Relaxed structures: amorphous SiO2/HfO2 with an oxide layer of 75% La and 25% Sc

Each slab has the added oxide between SiO2 below and HfO2 above. Learned potentials melted, quenched and relaxed it. DFT then relaxed only its middle, for up to 12 steps.

A slab (Hf24La6O108Sc2Si24), relaxed in r2SCAN:
164
Lattice="10.5 0 0 0 10.5 0 0 0 29" pbc="T T F"
O 8.34 2.939 5.176
O 9.342 5.638 5.415
O 2.795 9.296 5.606
O 0.24 7.899 5.739
O 4.373 0.968 5.764
O 0.444 3.66 5.774
Si 9.357 4.074 5.862
O 2.63 5.498 5.88
O 7.881 7.636 6.136
O 5.598 9.187 6.186
O 5.832 3.13 6.304
Si 9.432 7.019 6.283
Si 4.148 9.952 6.311
O 2.979 3.093 6.38
Si 1.805 4.212 6.505
O 5.072 6.774 6.473
Si 1.552 8.604 6.479
Si 4.413 2.364 6.612
Si 7.42 2.819 6.584
Si 6.339 7.835 6.75
Si 3.541 6.37 6.928
O 8.438 3.956 7.26
O 2.469 7.542 7.343
O 0.802 9.751 7.342
O 7.462 1.465 7.517
O 9.897 6.681 7.823
O 3.784 10.035 7.904
O 1.189 4.68 7.962
O 4.423 2.023 8.2
O 3.766 5.393 8.203
O 6.7 7.83 8.328
Si 0.62 0.262 8.581
O 9.77 1.144 8.568
O 1.883 1.278 8.582
Si 3.447 0.871 8.765
Si 0.252 5.694 8.823
Si 8.202 1.289 8.972
O 6.455 4.63 9.084
Si 4.926 5.188 9.428
O 9.411 4.888 9.524
O 0.671 9.796 9.841
O 7.891 10.471 9.847
O 7.896 2.609 9.853
Si 7.918 4.285 9.889
Si 6.185 7.897 9.857
O 0.933 6.498 10.024
O 5.27 6.6 10.158
O 5.404 9.189 10.227
O 3.631 0.674 10.334
O 4.133 4.298 10.541
O 7.589 7.978 10.838
Si 7.992 9.557 11.2
Si 0.617 9.725 11.405
O 7.633 4.563 11.462
Si 1.118 6.729 11.64
Sc 4.857 10.413 11.647
O 2.102 3.084 11.766
Si 3.148 4.358 11.82
O 1.364 8.363 11.835
O 9.527 9.581 11.82
O 9.861 2.3 11.857
O 2.416 5.798 11.975
O 1.219 0.508 12.252
Si 0.844 2.173 12.337
O 7.006 10.204 12.276
O 5.193 1.645 12.595
La 7.543 2.266 12.576
O 10.424 6.334 12.618
La 8.133 6.339 13.013
O 3.966 4.242 13.241
O 4.353 9.6 13.501
O 5.947 6.091 13.895
O 1.006 2.553 13.954
O 8.45 8.306 14.228
La 3.746 1.761 14.255
Si 5.169 4.771 14.308
O 2.26 7.876 14.27
O 6.194 3.502 14.401
O 8.902 3.302 14.58
La 0.034 9.454 14.567
O 7.716 0.925 14.716
Si 3.338 9.02 14.665
La 6.565 9.499 14.841
Si 10.345 2.804 15.119
O 2.449 10.33 15.053
La 1.966 6.101 15.602
O 4.299 4.734 15.703
O 5.242 1.076 15.834
O 10.269 1.313 15.829
Sc 7.257 2.485 15.773
O 4.356 8.318 15.766
O 0.415 3.981 16.109
O 0.297 7.968 16.125
O 8.619 2.756 17.521
O 6.07 2.91 17.487
O 6.12 9.621 17.463
O 3.4 6.292 17.613
O 5.984 6.258 17.564
O 8.777 9.615 17.563
Hf 4.799 0.965 17.749
O 3.529 2.714 17.655
O 0.81 6.062 17.683
Hf 9.856 0.93 17.795
Hf 4.809 4.557 17.8
O 8.841 6.167 17.795
Hf 4.804 8 17.813
O 3.607 9.777 17.812
Hf 10.072 7.888 17.968
Hf 10.136 4.391 18.074
O 0.752 10.099 18.175
O 0.587 2.394 18.412
Hf 7.391 9.681 19.117
O 6.208 0.993 19.239
Hf 7.346 2.78 19.179
Hf 2.165 6.217 19.236
Hf 7.349 6.251 19.166
Hf 2.316 2.832 19.251
Hf 2.294 9.608 19.268
O 6.235 4.51 19.384
O 1.032 7.912 19.389
O 6.231 7.993 19.379
O 1.055 4.505 19.539
O 8.755 0.974 19.59
O 3.586 4.52 19.587
O 3.564 7.928 19.634
O 3.24 0.996 19.68
O 8.775 4.363 19.661
O 8.741 8.012 19.662
O 2.348 2.726 21.336
O 7.6 2.725 21.326
O 2.35 6.225 21.337
O 7.601 6.225 21.326
O 2.348 9.727 21.337
O 7.599 9.726 21.327
O 4.874 2.721 21.532
O 10.127 2.723 21.527
O 4.875 6.22 21.53
O 10.128 6.223 21.525
O 4.874 9.721 21.532
O 10.126 9.721 21.528
Hf 3.761 0.972 21.823
Hf 9.014 0.972 21.811
Hf 3.761 4.471 21.823
Hf 9.013 4.472 21.811
Hf 3.763 7.971 21.822
Hf 9.014 7.971 21.811
Hf 1.096 2.721 22.919
Hf 6.351 2.72 22.913
Hf 1.096 6.221 22.919
Hf 6.35 6.22 22.912
Hf 1.097 9.72 22.919
Hf 6.35 9.72 22.913
O 2.391 0.975 23.296
O 5.204 0.97 23.345
O 7.643 0.974 23.284
O 10.45 0.971 23.339
O 2.391 4.471 23.295
O 5.203 4.471 23.344
O 7.643 4.473 23.282
O 10.449 4.472 23.341
O 2.391 7.973 23.293
O 5.203 7.97 23.344
O 7.643 7.973 23.281
O 10.449 7.97 23.341

A slab (Hf24La6O108Sc2Si24), relaxed in r2SCAN:
164
Lattice="10.5 0 0 0 10.5 0 0 0 29" pbc="T T F"
O 6.88 1.986 5.134
O 9.453 3.037 5.123
O 0.9 5.006 5.227
O 8.8 5.603 5.348
O 7.811 8.13 5.369
O 8.746 0.333 5.507
O 3.539 5.602 5.525
O 6.226 5.941 5.627
Si 8.409 1.913 5.71
Si 9.922 4.499 5.744
O 1.839 7.519 5.738
O 4.389 0.881 5.786
O 4.967 3.49 5.833
Si 2.026 5.938 5.991
Si 7.684 6.596 5.97
O 2.057 10.131 6.038
Si 5.539 1.998 6.057
Si 4.941 5.082 6.144
O 10.185 8.838 6.056
Si 8.664 9.329 6.117
Si 1.22 8.806 6.48
Si 3.386 0.126 6.828
O 8.416 2.32 7.281
O 10.035 4.465 7.373
O 3.985 9.291 7.513
O 5.978 1.661 7.602
O 1.813 5.718 7.592
O 7.998 6.759 7.585
O 8.048 9.364 7.637
O 4.933 5.23 7.747
O 3.024 1.074 8.071
O 1.264 8.725 8.102
O 1.68 3.224 8.17
Si 0.859 4.606 8.287
O 5.887 7.891 8.296
Si 7.259 2.281 8.396
Si 7.469 8.053 8.437
Si 4.512 8.521 8.815
Si 2.795 2.327 9.014
O 6.73 3.697 9.012
Si 5.236 4.362 9.064
O 4.088 3.257 9.245
O 7.749 1.263 9.564
Si 0.661 9.089 9.582
O 3.775 7.367 9.68
O 10.058 10.277 9.713
O 0.522 5.042 9.789
O 4.519 9.85 9.862
O 7.865 8.159 9.961
O 0.152 7.655 10.12
O 5.151 5.258 10.414
O 8.594 5.89 10.412
Si 9.113 0.912 10.497
O 2.742 1.509 10.454
O 1.93 9.494 10.511
Si 10.196 6.194 10.559
Si 3.22 10.441 10.743
O 9.818 2.318 10.777
Si 4.613 6.729 10.947
O 5.934 7.665 11.206
Si 7.591 7.043 11.27
O 8.489 0.364 11.907
La 8.496 3.826 12.014
O 10.433 5.921 12.162
O 8.698 7.864 12.211
La 6.289 10.098 12.205
O 3.777 10.188 12.228
O 3.769 6.524 12.281
O 6.509 2.784 12.363
O 7.08 5.851 12.39
La 4.878 4.011 12.935
Si 9.819 7.116 13.153
O 0.534 8 13.674
La 2.931 8.447 13.695
O 6.538 8.573 13.865
O 9.142 3.482 14.255
O 5.825 0.526 14.434
La 9.071 1.116 14.372
O 8.961 6.582 14.413
Sc 6.928 6.718 14.423
O 5.578 5.219 14.666
O 0.592 0.279 14.813
O 3.182 0.452 14.834
O 4.503 2.761 15.222
Si 4.598 1.135 15.373
O 4.485 8.259 15.502
Si 1.862 0.026 15.735
O 8.375 9.853 15.69
O 1.957 8.85 15.919
Hf 6.352 9.389 15.857
O 3.099 5.452 15.975
Hf 9.075 4.057 16.221
La 10.003 8.065 16.161
O 10.414 5.604 16.366
O 7.043 7.48 16.418
O 8.421 2.069 16.517
Hf 4.967 4.517 16.473
O 4.965 0.389 16.766
O 7.126 4.598 16.816
O 2.045 0.717 17.14
O 0.375 3.217 17.133
Hf 3.438 7.528 17.053
Hf 1.629 4.838 17.205
O 4.955 6.278 17.64
Sc 8.67 0.351 17.689
O 5.373 3.041 17.819
O 1.625 6.809 17.79
O 10.383 9.837 17.814
O 6.918 9.918 17.825
O 3.011 3.854 18.282
Hf 6.855 6.742 18.434
O 8.871 7.168 18.435
O 3.596 8.972 18.397
O 8.935 4.248 18.541
Hf 7.252 3.221 18.649
Hf 1.713 10.21 18.824
Hf 5.258 10.121 19.006
O 8.731 1.802 19.122
Hf 10.371 2.967 19.118
Hf 0.089 6.749 19.226
O 3.551 0.859 19.308
Hf 4.147 2.68 19.367
O 0.837 4.85 19.489
O 1.052 1.409 19.645
O 6.085 1.506 19.616
O 6.576 4.934 19.56
O 6.181 8.251 19.551
O 1.081 8.399 19.691
O 4.994 3.118 21.267
O 10.243 3.113 21.258
O 4.994 6.618 21.265
O 10.242 6.616 21.258
O 4.995 10.12 21.266
O 10.244 10.118 21.262
O 2.274 3.119 21.453
O 7.523 3.12 21.46
O 2.273 6.617 21.458
O 7.523 6.621 21.465
O 2.275 10.117 21.457
O 7.525 10.122 21.46
Hf 1.16 1.367 21.739
Hf 6.409 1.37 21.749
Hf 1.161 4.866 21.74
Hf 1.161 8.367 21.742
Hf 6.412 8.371 21.748
Hf 6.411 4.87 21.75
Hf 3.745 3.117 22.849
Hf 8.999 3.117 22.847
Hf 9.001 6.618 22.85
Hf 3.747 10.117 22.849
Hf 8.998 10.12 22.849
Hf 3.748 6.616 22.85
O 5.045 1.367 23.226
O 10.297 1.368 23.218
O 5.046 4.869 23.225
O 10.297 4.865 23.215
O 5.045 8.367 23.222
O 10.297 8.363 23.218
O 2.602 1.37 23.265
O 7.854 1.371 23.274
O 2.602 4.867 23.271
O 7.856 4.868 23.276
O 2.603 8.368 23.272
O 7.855 8.374 23.276

A slab (Hf24La6O108Sc2Si24), relaxed in r2SCAN:
164
Lattice="10.5 0 0 0 10.5 0 0 0 30" pbc="T T F"
O 8.882 0.385 5.329
O 0.942 1.291 5.423
O 6.196 0.616 5.642
O 3.593 0.827 5.556
O 0.524 9.231 5.552
O 0.556 6.672 5.784
Si 10.387 0.167 5.909
O 7.774 2.646 6.122
O 2.601 3.229 6.065
Si 7.65 1.052 6.175
Si 2.325 1.642 6.165
O 9.667 4.363 6.28
O 2.803 8.039 6.288
Si 1.197 8.036 6.404
Si 4.857 0.524 6.54
O 7.023 5.058 6.545
O 5.389 7.23 6.471
Si 0.125 5.529 6.85
Si 8.195 3.984 6.901
O 4.294 5.002 6.876
Si 5.708 5.776 7.133
Si 4.173 8.086 7.149
O 4.696 9.592 7.241
Si 2.924 4.26 7.28
O 10.269 0.291 7.52
O 1.544 5.079 7.51
O 7.701 0.554 7.727
O 2.305 1.253 7.769
O 4.858 1.587 7.798
O 9.619 6.216 7.944
O 0.794 8.129 8.002
O 8.791 8.791 8.424
Si 8.999 10.402 8.43
O 8.339 3.732 8.498
O 3.883 7.493 8.643
Si 3.509 1.893 8.675
O 3.242 3.494 8.685
O 5.988 5.991 8.721
Si 9.894 7.629 8.68
Si 5.017 6.883 9.676
O 9.284 0.208 9.969
Si 8.834 4.1 10.003
O 3.489 1.195 10.121
O 10.323 4.795 10.088
O 10.147 7.42 10.296
O 5.757 8.065 10.48
O 9.042 2.68 10.717
O 4.367 5.832 10.742
O 7.79 5.026 10.759
O 5.42 2.78 11.035
Si 0.216 6.025 11.043
O 1.816 6.372 10.998
Si 9.479 1.243 11.217
La 1.453 9.444 11.246
O 5.542 0.108 11.34
Si 4.622 1.446 11.324
O 0.469 1.009 11.727
Si 3.07 5.631 11.712
O 3.59 9.022 11.735
Si 5.224 9.03 11.714
O 2.804 4.041 11.887
Sc 6.369 4.305 11.887
O 8.503 0.794 12.446
O 10.321 5.789 12.564
O 3.662 1.653 12.68
O 7.352 3.151 13.063
Si 2.938 3.051 13.19
O 3.351 6.251 13.175
O 5.724 8.573 13.164
O 5.82 5.515 13.425
O 1.338 9.444 13.386
Si 7.511 1.63 13.457
O 6.189 0.83 13.884
O 1.568 2.759 13.93
Si 4.402 5.48 14.193
Si 10.211 5.675 14.216
O 3.827 3.923 14.303
La 3.557 9.698 14.294
La 0.168 0.759 14.413
O 9.332 6.981 14.637
O 9.69 4.232 14.726
O 8.285 1.595 14.915
La 7.012 7.26 14.91
O 1.106 5.813 15.039
O 4.585 6.22 15.602
O 2.053 0.657 15.737
O 4.54 0.608 15.913
Hf 6.513 0.744 15.907
O 2.796 8.202 15.908
Sc 8.383 3.484 16.057
La 1.464 3.615 16.116
O 7.354 5.287 16.107
O 6.545 9.232 16.209
O 9.935 9.829 16.187
La 0.483 7.791 16.373
O 10.161 2.162 16.668
O 6.646 2.558 16.807
Hf 3.841 7.232 17.269
Hf 3.18 0.416 17.436
O 2.265 6.012 17.738
O 7.797 0.335 17.773
Hf 9.768 0.438 17.82
O 8.764 7.247 17.822
O 2.606 2.377 17.896
O 5.866 7.256 17.889
O 4.196 9.12 17.91
O 8.718 4.165 18.027
O 1.574 9.671 17.966
Hf 7.184 5.706 18.065
Hf 6.195 9.35 18.253
O 5.211 0.748 18.436
O 5.743 4.448 18.633
Hf 6.061 2.538 18.725
O 10.494 1.868 19.377
O 10.053 9.597 19.455
Hf 9.331 3.488 19.738
Hf 2.015 5.843 19.746
Hf 9.036 7.81 19.69
Hf 1.94 2.507 19.762
O 3.131 7.624 19.78
O 2.737 0.559 19.882
O 3.215 4.146 19.905
O 0.667 4.305 19.858
O 0.542 7.292 19.919
O 7.314 8.979 19.91
Hf 1.575 9.171 19.868
O 7.58 2.399 19.97
O 7.855 5.961 20.046
O 5.134 2.354 20.946
O 5.064 9.392 21.137
O 5.138 5.893 21.174
O 8.632 4.026 21.606
Hf 4.115 0.598 21.688
O 8.489 0.586 21.72
O 2.7 2.374 21.733
Hf 4.194 4.153 21.723
O 2.695 5.893 21.745
Hf 4.173 7.629 21.724
O 8.577 7.682 21.694
O 2.617 9.329 21.732
Hf 7.068 2.366 22
Hf 7.067 5.869 21.999
Hf 7.068 9.367 22.003
O 6.178 0.617 22.625
O 6.179 4.117 22.618
O 6.177 7.617 22.626
O 0.153 2.357 22.656
O 0.152 5.862 22.659
O 0.151 9.361 22.668
Hf 9.589 0.615 23.372
Hf 9.591 4.115 23.36
Hf 9.59 7.615 23.368
O 3.23 0.613 23.546
O 3.232 4.117 23.544
Hf 1.903 2.362 23.593
Hf 1.904 5.863 23.595
O 3.234 7.615 23.556
Hf 1.904 9.361 23.598
O 8.375 2.364 23.719
O 8.373 5.859 23.715
O 8.373 9.361 23.725
O 0.864 0.615 24.441
O 0.864 4.11 24.432
O 0.863 7.609 24.44

A slab (Hf24La6O108Sc2Si24), relaxed in r2SCAN:
164
Lattice="10.5 0 0 0 10.5 0 0 0 29" pbc="T T F"
O 8.595 2.858 5.05
O 0.786 3.398 5.226
O 10.207 0.818 5.314
O 5.875 2.416 5.371
O 2.65 5.409 5.388
O 3.262 2.797 5.525
O 3.583 8.041 5.598
O 1.741 9.798 5.59
Si 10.053 2.413 5.652
O 4.184 0.282 5.81
Si 2.167 3.931 5.929
Si 7.246 3.088 5.951
O 9.866 8.601 6.008
Si 4.482 1.883 6.055
Si 0.245 10.005 6.124
O 7.181 4.684 6.234
O 5.073 6.066 6.162
Si 3.532 6.531 6.202
O 7.477 7.368 6.2
Si 3.209 9.513 6.186
Si 6.567 6.095 6.737
Si 8.673 8.107 7.032
O 10.048 2.59 7.262
O 7.49 2.323 7.36
O 4.572 2.184 7.644
O 2.063 4.099 7.564
O 2.935 6.519 7.723
O 0.291 10.341 7.714
O 3.147 9.309 7.788
O 8.343 9.506 7.827
Si 8.811 2.454 8.282
O 8.938 7.068 8.301
O 6.499 6.269 8.358
Si 2.335 5.307 8.634
Si 9.527 10.202 8.724
Si 4.734 1.516 9.146
O 8.961 1.143 9.202
O 8.703 3.687 9.324
Si 7.636 6.911 9.305
O 1.038 5.744 9.425
Si 3.124 9.595 9.372
O 5.932 0.369 9.5
O 3.375 0.701 9.518
O 3.568 4.837 9.559
O 7.022 8.32 9.811
O 4.4 8.798 10.007
O 9.798 9.47 10.099
O 5.087 2.731 10.171
O 1.842 9.058 10.168
Si 5.884 9.367 10.239
O 8.001 5.953 10.53
Si 8.695 4.479 10.749
Si 4.066 3.925 10.798
Si 0.747 5.885 11.023
Si 0.468 8.842 11.015
O 0.036 7.318 11.208
O 2.785 3.107 11.311
O 10.175 4.723 11.347
O 6.199 9.663 11.816
O 7.805 3.777 11.87
O 4.807 4.789 11.922
O 2.081 5.896 11.87
La 7.138 1.533 11.954
O 1.139 1.499 12.385
O 0.497 9.502 12.471
Si 2.514 2.292 12.707
O 5.429 7.307 12.703
O 9.117 0.938 12.906
O 3.743 1.266 12.962
Hf 3.591 6.389 13.045
Si 0.143 0.479 13.135
Si 6.21 8.665 13.178
La 6.757 5.242 13.523
O 7.775 8.24 13.485
O 2.293 3.342 13.9
O 6.562 1.508 14.004
O 3.136 7.891 14.192
O 5.537 9.388 14.412
O 4.412 5.41 14.546
Sc 4.694 0.859 14.617
O 0.364 0.262 14.71
O 9.758 3.637 15.113
O 1.694 5.852 15.118
O 9.527 6.933 15.095
Si 8.185 7.862 15.083
O 7.046 4.013 15.298
La 8.696 1.634 15.43
O 6.897 6.93 15.46
La 1.362 8.758 15.462
O 4.31 2.674 15.614
Hf 2.89 4.221 15.591
Hf 10.426 5.21 15.913
O 3.441 10.29 15.923
La 4.683 7.375 16.035
O 8.438 9.202 15.951
Hf 5.814 3.507 16.651
O 6.834 1.838 17.137
O 1.486 4.168 17.062
O 4.19 4.957 17.125
O 9.657 0.877 17.535
O 0.271 8.395 17.628
O 2.784 8.361 17.636
O 5.536 8.84 17.728
Hf 3.906 10.039 17.788
O 9.866 5.225 17.868
Sc 9.056 9.357 17.872
O 4.482 1.508 18.132
O 6.286 4.599 18.322
O 8.046 7.73 18.71
Hf 1.149 4.866 18.977
Hf 6.506 1.496 19.095
O 2.719 6.201 19.123
O 2.549 0 19.236
Hf 4.391 5.04 19.231
Hf 1.401 8.357 19.21
O 7.801 10.392 19.247
Hf 9.656 1.437 19.416
O 2.788 3.64 19.386
La 8.158 5.344 19.365
O 8.059 2.66 19.479
Hf 6.478 8.568 19.459
Hf 3.35 1.801 19.722
O 0.252 3.123 19.869
O 0.358 6.682 19.925
O 5.605 6.709 19.91
O 0.08 10.05 19.89
O 5.356 10.323 19.947
O 5.199 2.992 20.008
O 4.043 1.431 21.578
O 9.294 1.437 21.572
O 4.04 4.934 21.576
O 9.289 4.936 21.573
O 4.042 8.434 21.579
O 9.291 8.428 21.576
O 1.319 1.429 21.774
O 6.571 1.431 21.765
O 1.317 4.931 21.779
O 6.567 4.931 21.766
O 1.319 8.425 21.777
O 6.569 8.431 21.767
Hf 0.205 3.18 22.06
Hf 5.453 3.18 22.057
Hf 0.203 6.678 22.066
Hf 5.453 6.681 22.056
Hf 0.206 10.178 22.059
Hf 5.453 10.181 22.06
Hf 2.79 1.428 23.163
Hf 8.04 1.431 23.155
Hf 2.791 4.928 23.165
Hf 8.037 4.93 23.157
Hf 2.791 8.427 23.166
Hf 8.038 8.429 23.158
O 4.084 3.18 23.53
O 9.332 3.183 23.528
O 4.087 6.681 23.532
O 9.332 6.68 23.537
O 4.084 10.183 23.535
O 9.332 10.183 23.526
O 1.642 3.179 23.59
O 6.89 3.18 23.583
O 1.644 6.678 23.596
O 6.891 6.681 23.581
O 1.642 10.177 23.589
O 6.892 10.181 23.584

A slab (Hf24La6O108Sc2Si24), relaxed in r2SCAN:
164
Lattice="10.5 0 0 0 10.5 0 0 0 29" pbc="T T F"
O 2.804 2.815 5.205
O 8.186 3.61 5.187
O 4.209 0.537 5.416
O 5.684 2.677 5.353
O 9.304 6.249 5.443
O 0.268 4.088 5.527
O 7.726 0.898 5.571
O 0.856 7.983 5.628
Si 4.201 2.12 5.778
O 6.186 9.282 5.849
Si 7.235 2.443 5.861
Si 9.264 4.665 5.86
O 3.549 8.567 5.936
O 8.827 8.846 5.87
Si 1.425 3.113 6.097
Si 9.853 7.605 6.179
Si 4.667 9.713 6.237
Si 7.643 9.903 6.262
O 0.707 1.694 6.491
Si 2.077 8.446 6.612
O 1.689 9.894 7.216
O 4.124 2.274 7.384
O 8.797 4.752 7.415
O 7.365 2.613 7.484
O 1.978 3.761 7.482
Si 0.971 0.713 7.774
O 2.145 7.383 7.844
O 10.065 7.369 7.806
O 4.688 10.034 7.826
O 7.71 10.076 7.873
Si 2.926 2.761 8.351
Si 7.881 3.848 8.401
O 10.11 0.345 8.537
O 1.993 1.491 8.781
Si 0.854 7.152 8.809
Si 8.659 10.451 9.104
O 6.651 4.577 9.178
Si 4.68 9.522 9.442
O 3.418 3.54 9.612
O 9 3.538 9.556
O 1.033 5.765 9.615
O 0.928 8.388 9.85
O 3.506 8.474 9.9
O 6.042 8.731 9.932
O 7.886 1.041 10.038
O 8.988 9.169 9.994
O 4.482 0.267 10.506
Si 6.329 4.796 10.778
Si 2.178 8.445 10.873
Si 9.133 3.858 11.137
O 5.766 6.292 11.087
Si 3.631 3.442 11.196
Si 1.363 5.548 11.204
O 5.201 3.755 11.282
Si 6.319 7.838 11.289
O 7.746 4.592 11.565
O 10.476 4.688 11.588
O 7.921 7.612 11.636
Si 8.993 8.895 11.575
Si 7.971 1.273 11.663
O 2.029 6.991 11.673
O 2.308 9.845 11.717
O 3.112 2.018 11.838
O 9.242 2.371 11.839
O 2.498 4.494 11.752
Si 3.588 0.404 11.886
O 8.444 10.318 12.323
O 10.355 8.525 12.358
O 6.681 1.615 12.516
O 5.703 8.479 12.642
O 4.076 0.188 13.398
La 0.901 2.741 13.668
O 5.178 4.477 13.751
O 0.288 6.03 13.923
La 6.443 10.364 14.104
Sc 9.978 7.914 14.197
O 9.419 3.741 14.265
La 5.639 6.587 14.341
O 8.347 8.957 14.722
O 2.617 3.79 14.811
Si 9.656 5.212 14.838
O 3.611 7.7 14.865
O 8.464 6.342 15.011
O 1.099 1.111 15.168
Hf 4.498 3.463 15.229
La 2.686 9.82 15.43
La 2.167 6.112 15.568
O 5.211 1.574 15.775
O 0.727 8.251 15.757
O 0.05 5.075 16.173
O 5.09 5.099 16.175
O 6.107 8.728 16.18
Sc 7.991 7.993 16.407
La 0.136 1.514 17.387
O 9.075 9.59 17.563
O 1.424 10.044 17.633
O 4 10.114 17.649
O 4.011 3.265 17.681
O 1.391 3.414 17.738
O 6.689 6.732 17.741
Hf 5.17 1.46 17.835
O 9.232 3.444 17.825
O 1.437 6.632 17.817
O 9.315 6.824 17.807
O 4.146 6.791 17.97
Hf 0.289 8.375 17.988
Hf 5.404 8.478 18.128
O 6.474 2.982 18.22
Hf 0.139 4.947 18.185
Hf 5.392 4.981 18.192
O 6.528 0.1 18.358
Hf 2.677 3.199 19.307
Hf 2.704 10.222 19.329
O 1.604 1.443 19.412
Hf 8.069 3.318 19.373
Hf 2.749 6.71 19.43
Hf 8.018 6.711 19.387
Hf 8.162 10.049 19.358
O 6.875 5.034 19.607
O 6.881 8.42 19.561
O 1.612 8.451 19.576
O 4.162 1.443 19.71
O 8.981 1.42 19.679
O 1.611 4.968 19.699
O 4.137 4.928 19.802
O 9.469 8.446 19.838
O 4.139 8.559 19.84
O 9.375 5.014 19.853
O 2.971 3.209 21.489
O 8.222 3.217 21.492
O 2.976 6.714 21.488
O 8.224 6.713 21.494
O 2.974 10.22 21.493
O 8.226 10.213 21.493
O 0.249 3.214 21.689
O 5.5 3.212 21.686
O 0.252 6.712 21.683
O 5.502 6.715 21.69
O 0.252 10.213 21.691
O 5.504 10.214 21.684
Hf 4.385 1.462 21.977
Hf 9.637 1.463 21.977
Hf 4.389 4.963 21.972
Hf 9.636 4.963 21.977
Hf 4.39 8.465 21.974
Hf 9.638 8.462 21.977
Hf 1.723 3.212 23.076
Hf 6.97 3.212 23.077
Hf 1.724 6.712 23.072
Hf 6.974 6.712 23.08
Hf 1.724 10.213 23.078
Hf 6.973 10.213 23.076
O 8.265 1.466 23.448
O 3.018 4.962 23.442
O 3.018 8.465 23.444
O 8.268 8.463 23.45
O 0.575 1.464 23.504
O 3.017 1.465 23.452
O 5.824 1.462 23.503
O 0.577 4.966 23.502
O 5.826 4.963 23.501
O 8.267 4.965 23.452
O 0.577 8.46 23.503
O 5.827 8.467 23.505

A slab (Hf24La6O108Sc2Si24), relaxed in r2SCAN:
164
Lattice="10.5 0 0 0 10.5 0 0 0 29" pbc="T T F"
O 7.322 1.73 5.093
O 6.641 9.567 5.172
O 9.236 10.458 5.201
O 0.609 8.67 5.317
O 7.77 4.581 5.41
O 7.495 7.1 5.358
Si 7.697 0.242 5.645
O 1.306 0.767 5.561
O 10.034 6.24 5.624
O 2.22 6.694 5.818
O 4.83 7.526 5.76
Si 6.352 8.117 5.904
Si 0.179 10.134 5.856
O 3.028 2.708 6.031
Si 7.357 3.101 5.999
Si 8.454 5.959 6
O 4.219 4.967 6.12
Si 0.727 7.261 6.118
Si 3.73 6.478 6.385
O 5.844 3.1 6.616
Si 1.938 1.7 6.733
Si 4.263 3.494 6.787
O 8.655 2.882 6.928
O 7.672 0.173 7.279
O 0.671 2.4 7.534
O 6.643 8.289 7.487
O 0.143 10.117 7.486
O 8.443 6.073 7.634
O 0.541 7.594 7.719
O 2.887 0.908 7.819
O 3.634 6.554 7.982
Si 9.725 2.888 8.115
Si 7.491 9.409 8.288
O 3.903 3.24 8.38
Si 0.024 8.908 8.567
O 10.012 4.357 8.75
O 8.919 8.78 8.774
Si 3.414 1.814 9.04
Si 8.744 5.355 9.084
O 9.686 1.712 9.338
O 4.758 1.027 9.477
Si 3.905 6.919 9.542
O 7.446 4.582 9.601
O 5.55 7.043 9.73
O 6.738 9.489 9.753
O 0.651 9.801 9.809
O 1.981 1.813 9.954
O 3.363 8.406 10.048
Si 0.54 0.958 10.087
O 9.399 6.249 10.314
O 3.509 5.697 10.492
Si 6.273 8.197 10.653
Si 4.968 1.392 11.063
O 4.21 2.837 11.093
La 5.863 4.751 11.263
O 7.373 7.342 11.41
O 6.479 1.631 11.506
Si 3.741 9.141 11.489
O 0.089 1.14 11.599
O 3.979 0.237 11.683
Sc 8.412 1.099 11.746
Si 8.682 6.466 11.786
O 5.228 8.574 11.817
La 2.336 4.007 11.864
O 8.117 5.145 12.496
O 2.58 8.714 12.517
O 8.276 9.831 12.614
O 9.611 7.427 12.732
O 4.186 4.747 13.032
O 8.924 2.154 13.216
Si 9.268 8.898 13.448
O 0.232 9.692 13.463
Sc 0.305 1.529 13.747
O 1.454 3.108 13.687
Si 1.827 9.42 13.766
O 2.288 0.491 13.874
O 4.37 2.481 14.265
Si 4.416 4.14 14.548
La 8.321 3.748 14.747
Si 3.523 1.196 14.866
O 5.911 4.679 14.982
O 8.864 8.609 14.976
O 4.469 10.422 15.049
O 1.885 8.48 15.053
O 0.168 4.891 15.328
O 3.218 4.598 15.53
O 5.601 7.726 15.5
O 10.363 2.041 15.663
La 0.082 6.979 15.819
O 7.779 1.787 15.932
La 6.701 10.044 15.877
O 2.617 1.727 16.062
Hf 1.458 3.426 16.051
O 8.203 5.442 16.492
Hf 6.255 6.213 16.502
La 3.622 8.606 16.734
Hf 9.106 1.624 17.413
O 7.31 7.755 17.644
O 5.044 10.263 17.638
O 5.354 4.332 17.677
O 7.904 0.003 17.811
O 10.454 3.462 17.802
O 2.13 6.802 17.764
O 2.429 3.745 17.851
O 4.891 6.89 17.901
O 10.365 10.457 17.869
O 9.916 6.958 18.073
Hf 8.957 4.919 18.326
Hf 3.604 5.302 18.341
O 7.96 3.089 18.496
Hf 8.832 8.865 18.512
O 2.61 9.587 18.788
Hf 4.278 0.16 19.343
Hf 6.177 3.656 19.383
O 7.384 5.493 19.365
Hf 1.023 0.107 19.497
O 2.442 1.597 19.547
Hf 1.294 3.32 19.519
Hf 0.98 6.83 19.474
Hf 6.294 7.336 19.533
O 10.358 1.82 19.925
O 5.151 1.95 19.873
O 10.262 5.203 19.914
O 2.264 5.254 19.873
O 0.038 8.734 19.915
O 4.914 5.27 19.994
O 7.772 8.569 20.044
O 4.932 8.807 20.004
O 1.004 0.041 21.632
O 6.253 0.041 21.622
O 1.002 3.539 21.629
O 6.25 3.544 21.622
O 1.004 7.045 21.628
O 6.252 7.04 21.62
O 3.725 0.045 21.815
O 8.978 0.042 21.822
O 3.721 3.542 21.814
O 8.976 3.543 21.822
O 3.726 7.042 21.822
O 8.974 7.045 21.817
Hf 4.841 1.794 22.101
Hf 10.093 1.793 22.114
Hf 4.839 5.291 22.104
Hf 10.089 5.295 22.107
Hf 4.841 8.794 22.102
Hf 10.093 8.792 22.113
Hf 2.26 0.041 23.213
Hf 7.505 0.041 23.208
Hf 2.255 3.54 23.212
Hf 7.502 3.542 23.208
Hf 2.255 7.042 23.212
Hf 7.502 7.041 23.207
O 0.961 1.793 23.59
O 3.405 1.792 23.631
O 6.209 1.795 23.575
O 8.65 1.792 23.635
O 0.957 5.296 23.58
O 3.399 5.288 23.632
O 6.205 5.293 23.579
O 8.647 5.295 23.631
O 0.963 8.791 23.587
O 3.405 8.795 23.631
O 6.209 8.793 23.576
O 8.651 8.79 23.635
